Relaxed structures from a DFT study of the gas-phase silylation TiCl4 + SiH2Cl2 → Ti(SiHCl2)Cl3 + HCl

They can include metastable forms and fragments. Learned potentials proposed many of the starting structures.

A free molecule (5 Cl, 1 H, 1 Si and 1 Ti atoms, singlet), relaxed in ωB97X-D3(BJ):
8
pbc="F F F"
Ti 0.525 0.888 -0.956
Cl -1.083 2.32 -0.747
Cl 2.412 1.227 0.049
Cl 0.516 -0.513 -2.608
Cl -2.175 -1.367 0.141
Si -0.311 -0.766 0.722
H 0.543 -1.963 0.868
Cl -0.427 0.174 2.531
